Relaxed structures from a DFT study of these cases:
- the etch step (*Ge)(*Si)(*SiF)SiF + F2(g) → (*Ge)(*SiF)SiF2 + *SiF (F2 breaking the Si-Si back bond; Ge in place of one of the site's Si neighbours) on Si(100)-(2×1), with one F on each dimer atom
- the etch step F2(g) → F (on a further Si) + F (on the site's neighbour Si and the site's own Si), with the surface's Si-Si (the named bond) parted (the first reaction of F2 near the Si-Si back bond of (*Ge)(*Si)(*SiF)SiF; Ge in place of one of the site's Si neighbours) on Si(100)-(2×1), with one F on each dimer atom

They can include metastable forms, forms that only their symmetry keeps from distorting, and reference structures, such as a clean host or a free molecule. Many lattices were held, and may come from another functional. Learned potentials proposed many of the starting structures, and made any amorphous part.

A slab (10 F, 1 Ge, 16 H and 55 Si atoms), relaxed in r2SCAN+rVV10 with the first 32 atoms held:
82
Lattice="10.8715 0 0 0 10.8715 0 0 0 25" pbc="T T F"
H 0.806 0.806 6.004
H 6.24 0.804 6
H 1.912 1.912 6.004
H 7.35 1.914 6
H 3.523 3.523 6.004
H 8.957 3.522 6
H 4.63 4.63 6.004
H 10.068 4.632 6
H 0.804 6.24 6
H 6.241 6.241 6.004
H 1.914 7.35 6
H 7.348 7.348 6.004
H 3.522 8.957 6
H 8.959 8.959 6.004
H 4.632 10.068 6
H 10.066 10.066 6.004
Si 0 0 6.927
Si 5.436 0 6.927
Si 2.718 2.718 6.927
Si 8.154 2.718 6.927
Si 0 5.436 6.927
Si 5.436 5.436 6.927
Si 2.718 8.154 6.927
Si 8.154 8.154 6.927
Si 4.077 1.359 8.286
Si 9.513 1.359 8.286
Si 1.359 4.077 8.286
Si 6.795 4.077 8.286
Si 4.077 6.795 8.286
Si 9.513 6.795 8.286
Si 1.359 9.513 8.286
Si 6.795 9.513 8.286
Si 8.134 0.02 9.641
Si 5.457 2.699 9.643
Si 10.854 2.737 9.641
Si 8.173 5.415 9.639
Si 2.699 5.454 9.642
Si 0.021 8.135 9.64
Si 5.415 8.173 9.642
Si 2.738 10.849 9.642
Si 1.362 1.358 10.929
Si 4.077 4.075 10.931
Si 6.795 6.795 10.927
Si 9.514 9.513 10.926
Si 6.795 1.358 11.068
Si 9.512 4.077 11.062
Si 1.361 6.798 11.065
Si 4.075 9.509 11.071
Si 2.727 2.707 12.252
Si 5.441 5.432 12.254
Si 8.151 8.158 12.251
Si 0.003 10.869 12.253
Si 10.856 5.454 12.443
Si 8.159 2.715 12.455
Si 2.719 8.149 12.469
Si 5.434 10.869 12.46
Si 9.564 1.292 13.722
Si 4.02 1.409 13.727
Si 6.746 4.127 13.722
Si 4.146 6.737 13.736
Si 9.453 6.857 13.718
Si 6.848 9.455 13.722
Si 1.299 9.566 13.73
Ge 1.402 4.033 13.763
Si 2.217 0.492 14.937
Si 4.953 3.205 14.931
Si 7.658 5.933 14.923
Si 5.954 7.647 14.929
Si 10.361 8.657 14.928
Si 8.648 10.365 14.924
Si 0.484 2.175 14.955
Si 3.267 4.933 14.96
F 2.746 8.101 15.946
F 2.616 0.115 16.442
F 5.355 2.802 16.43
F 8.055 5.543 16.427
F 5.587 8.031 16.441
F 10.73 8.266 16.438
F 8.259 10.76 16.429
F 0.089 2.549 16.462
F 2.901 5.295 16.477
F 2.68 8.175 17.367

A slab (10 F, 1 Ge, 16 H and 55 Si atoms), relaxed in r2SCAN+rVV10 with the first 32 atoms held:
82
Lattice="10.8715 0 0 0 10.8715 0 0 0 25" pbc="T T F"
H 0.806 0.806 6.004
H 6.24 0.804 6
H 1.912 1.912 6.004
H 7.35 1.914 6
H 3.523 3.523 6.004
H 8.957 3.522 6
H 4.63 4.63 6.004
H 10.068 4.632 6
H 0.804 6.24 6
H 6.241 6.241 6.004
H 1.914 7.35 6
H 7.348 7.348 6.004
H 3.522 8.957 6
H 8.959 8.959 6.004
H 4.632 10.068 6
H 10.066 10.066 6.004
Si 0 0 6.927
Si 5.436 0 6.927
Si 2.718 2.718 6.927
Si 8.154 2.718 6.927
Si 0 5.436 6.927
Si 5.436 5.436 6.927
Si 2.718 8.154 6.927
Si 8.154 8.154 6.927
Si 4.077 1.359 8.286
Si 9.513 1.359 8.286
Si 1.359 4.077 8.286
Si 6.795 4.077 8.286
Si 4.077 6.795 8.286
Si 9.513 6.795 8.286
Si 1.359 9.513 8.286
Si 6.795 9.513 8.286
Si 5.462 2.694 9.63
Si 8.171 5.415 9.644
Si 2.694 5.464 9.633
Si 0.008 8.149 9.64
Si 5.411 8.171 9.635
Si 2.721 10.867 9.635
Si 8.155 0.009 9.655
Si 10.865 2.719 9.658
Si 4.056 4.055 10.897
Si 6.785 6.797 10.932
Si 1.315 1.293 10.974
Si 1.364 6.818 11.049
Si 4.075 9.529 11.035
Si 9.564 9.546 10.972
Si 6.807 1.369 11.057
Si 9.522 4.082 11.067
Si 2.724 2.678 12.21
Si 5.431 5.369 12.241
Si 8.161 8.164 12.229
Si 10.858 5.494 12.44
Si 2.679 8.22 12.432
Si 0.138 10.719 12.415
Si 5.441 10.87 12.425
Si 8.172 2.716 12.461
Si 4.329 6.967 13.522
Si 9.597 1.269 13.667
Si 4.002 1.374 13.681
Ge 1.367 3.981 13.699
Si 6.757 4.139 13.739
Si 9.458 6.894 13.717
Si 6.915 9.529 13.683
Si 1.558 9.326 14.22
Si 0.453 2.157 14.936
Si 5.045 3.055 14.934
Si 7.675 5.968 14.923
F 3.522 6.1 14.947
Si 6.049 7.753 14.895
Si 8.682 10.418 14.927
Si 2.229 0.548 15.009
Si 10.323 8.667 15.012
Si 3.116 4.443 15.22
F 2.454 8.476 15.364
F 0.051 2.63 16.414
F 5.538 2.566 16.377
F 8.025 5.571 16.434
F 5.505 8.055 16.368
F 8.215 10.815 16.409
F 2.738 0.476 16.532
F 10.415 8.168 16.539
F 2.701 4.551 16.74

A slab (10 F, 1 Ge, 16 H and 55 Si atoms), relaxed in r2SCAN+rVV10 with the first 32 atoms held:
82
Lattice="10.8715 0 0 0 10.8715 0 0 0 25" pbc="T T F"
H 0.806 0.806 6.004
H 6.24 0.804 6
H 1.912 1.912 6.004
H 7.35 1.914 6
H 3.523 3.523 6.004
H 8.957 3.522 6
H 4.63 4.63 6.004
H 10.068 4.632 6
H 0.804 6.24 6
H 6.241 6.241 6.004
H 1.914 7.35 6
H 7.348 7.348 6.004
H 3.522 8.957 6
H 8.959 8.959 6.004
H 4.632 10.068 6
H 10.066 10.066 6.004
Si 0 0 6.927
Si 5.436 0 6.927
Si 2.718 2.718 6.927
Si 8.154 2.718 6.927
Si 0 5.436 6.927
Si 5.436 5.436 6.927
Si 2.718 8.154 6.927
Si 8.154 8.154 6.927
Si 4.077 1.359 8.286
Si 9.513 1.359 8.286
Si 1.359 4.077 8.286
Si 6.795 4.077 8.286
Si 4.077 6.795 8.286
Si 9.513 6.795 8.286
Si 1.359 9.513 8.286
Si 6.795 9.513 8.286
Si 8.137 0.019 9.642
Si 5.455 2.7 9.64
Si 10.855 2.735 9.641
Si 8.168 5.418 9.64
Si 2.697 5.459 9.642
Si 0.02 8.138 9.64
Si 5.414 8.171 9.642
Si 2.739 10.845 9.642
Si 1.36 1.351 10.926
Si 4.079 4.082 10.926
Si 6.789 6.794 10.933
Si 9.517 9.514 10.933
Si 6.793 1.357 11.063
Si 9.512 4.079 11.057
Si 1.363 6.807 11.067
Si 4.073 9.501 11.073
Si 2.726 2.71 12.233
Si 5.429 5.439 12.268
Si 8.147 8.16 12.253
Si 0.011 10.863 12.268
Si 8.158 2.718 12.445
Si 10.851 5.465 12.434
Si 2.718 8.149 12.487
Si 5.435 10.862 12.452
Si 9.554 1.294 13.714
Si 4.024 1.413 13.7
Ge 1.398 4.038 13.738
Si 6.755 4.132 13.714
Si 9.453 6.864 13.72
Si 6.844 9.453 13.727
Si 4.134 6.733 13.765
Si 1.313 9.573 13.764
Si 2.213 0.545 14.924
Si 0.466 2.199 14.933
Si 4.968 3.191 14.909
Si 3.269 4.892 14.948
Si 7.661 5.935 14.925
Si 5.952 7.647 14.941
Si 10.359 8.663 14.94
Si 8.645 10.37 14.926
F 0.084 2.572 16.444
F 5.357 2.787 16.411
F 8.057 5.539 16.427
F 8.258 10.77 16.43
F 2.62 0.298 16.461
F 2.891 5.133 16.492
F 5.599 8.037 16.455
F 10.706 8.263 16.453
F 2.712 7.446 16.782
F 2.73 8.859 16.777

A slab (10 F, 1 Ge, 16 H and 55 Si atoms), relaxed in r2SCAN+rVV10 with the first 32 atoms held:
82
Lattice="10.8715 0 0 0 10.8715 0 0 0 25" pbc="T T F"
H 0.806 0.806 6.004
H 6.24 0.804 6
H 1.912 1.912 6.004
H 7.35 1.914 6
H 3.523 3.523 6.004
H 8.957 3.522 6
H 4.63 4.63 6.004
H 10.068 4.632 6
H 0.804 6.24 6
H 6.241 6.241 6.004
H 1.914 7.35 6
H 7.348 7.348 6.004
H 3.522 8.957 6
H 8.959 8.959 6.004
H 4.632 10.068 6
H 10.066 10.066 6.004
Si 0 0 6.927
Si 5.436 0 6.927
Si 2.718 2.718 6.927
Si 8.154 2.718 6.927
Si 0 5.436 6.927
Si 5.436 5.436 6.927
Si 2.718 8.154 6.927
Si 8.154 8.154 6.927
Si 4.077 1.359 8.286
Si 9.513 1.359 8.286
Si 1.359 4.077 8.286
Si 6.795 4.077 8.286
Si 4.077 6.795 8.286
Si 9.513 6.795 8.286
Si 1.359 9.513 8.286
Si 6.795 9.513 8.286
Si 8.136 0.02 9.64
Si 5.455 2.702 9.642
Si 10.855 2.734 9.643
Si 8.169 5.418 9.638
Si 2.701 5.455 9.643
Si 0.025 8.134 9.64
Si 5.41 8.175 9.642
Si 2.735 10.85 9.642
Si 1.361 1.355 10.935
Si 4.078 4.079 10.935
Si 6.786 6.793 10.924
Si 9.52 9.515 10.924
Si 6.793 1.358 11.063
Si 9.512 4.079 11.057
Si 1.37 6.802 11.066
Si 4.066 9.509 11.073
Si 8.147 8.16 12.233
Si 2.726 2.71 12.253
Si 5.432 5.443 12.268
Si 0.009 10.861 12.267
Si 8.157 2.719 12.445
Si 10.863 5.455 12.433
Si 5.424 0.002 12.452
Si 2.718 8.15 12.486
Si 9.564 1.304 13.713
Si 4.015 1.41 13.73
Si 6.744 4.123 13.715
Si 9.451 6.857 13.691
Si 6.846 9.462 13.698
Ge 1.406 4.04 13.765
Si 4.151 6.751 13.764
Si 1.295 9.555 13.762
Si 2.212 0.498 14.946
Si 4.952 3.207 14.932
Si 7.677 5.921 14.903
Si 5.997 7.647 14.919
Si 10.313 8.663 14.917
Si 8.629 10.385 14.903
Si 0.481 2.184 14.953
Si 3.268 4.939 14.969
F 5.356 2.804 16.43
F 8.078 5.542 16.408
F 8.24 10.771 16.41
F 2.615 0.143 16.456
F 0.083 2.557 16.46
F 2.891 5.288 16.487
F 5.746 8.039 16.459
F 10.565 8.263 16.455
F 2.016 8.133 16.778
F 3.428 8.167 16.779

A slab (10 F, 1 Ge, 16 H and 55 Si atoms), relaxed in r2SCAN+rVV10 with the first 32 atoms held:
82
Lattice="10.8715 0 0 0 10.8715 0 0 0 22.5" pbc="T T F"
H 0.806 0.806 6.004
H 6.24 0.804 6
H 1.912 1.912 6.004
H 7.35 1.914 6
H 3.523 3.523 6.004
H 8.957 3.522 6
H 4.63 4.63 6.004
H 10.068 4.632 6
H 0.804 6.24 6
H 6.241 6.241 6.004
H 1.914 7.35 6
H 7.348 7.348 6.004
H 3.522 8.957 6
H 8.959 8.959 6.004
H 4.632 10.068 6
H 10.066 10.066 6.004
Si 0 0 6.927
Si 5.436 0 6.927
Si 2.718 2.718 6.927
Si 8.154 2.718 6.927
Si 0 5.436 6.927
Si 5.436 5.436 6.927
Si 2.718 8.154 6.927
Si 8.154 8.154 6.927
Si 4.077 1.359 8.286
Si 9.513 1.359 8.286
Si 1.359 4.077 8.286
Si 6.795 4.077 8.286
Si 4.077 6.795 8.286
Si 9.513 6.795 8.286
Si 1.359 9.513 8.286
Si 6.795 9.513 8.286
Si 2.722 0.013 9.623
Si 8.13 0.021 9.64
Si 5.444 2.703 9.644
Si 2.699 5.446 9.643
Si 0.025 8.116 9.64
Si 5.425 8.166 9.628
Si 10.855 2.742 9.653
Si 8.188 5.409 9.656
Si 4.048 4.057 10.948
Si 6.788 6.781 10.932
Si 9.509 9.495 10.905
Si 1.364 1.378 10.953
Si 4.097 9.561 10.988
Si 6.792 1.374 11.063
Si 9.547 4.085 11.108
Si 1.367 6.775 11.075
Si 8.167 8.129 12.242
Si 10.851 10.862 12.223
Si 2.726 2.704 12.327
Si 5.398 5.429 12.258
Si 2.722 8.241 12.338
Si 5.439 10.862 12.433
Si 8.133 2.74 12.461
Si 0.054 5.422 12.546
Si 4.199 6.948 13.59
Si 9.503 1.249 13.675
Si 4.022 1.344 13.743
Si 6.703 4.154 13.737
Si 9.453 6.834 13.734
Si 1.286 9.547 13.669
Si 6.869 9.453 13.681
Ge 1.413 3.928 13.942
F 3.136 6.204 14.577
Si 2.187 0.416 14.936
Si 7.637 5.951 14.94
Si 5.969 7.703 14.923
Si 10.369 8.647 14.903
Si 8.646 10.341 14.902
Si 0.389 2.034 14.958
Si 5.098 3.012 15.024
Si 3.061 4.026 15.76
F 5.826 2.377 16.308
F 10.758 2.378 16.44
F 8.012 5.556 16.447
F 5.522 8.101 16.408
F 10.779 8.282 16.408
F 8.253 10.73 16.405
F 2.59 10.789 16.401
F 2.597 2.774 16.666
F 3.101 5.193 16.828
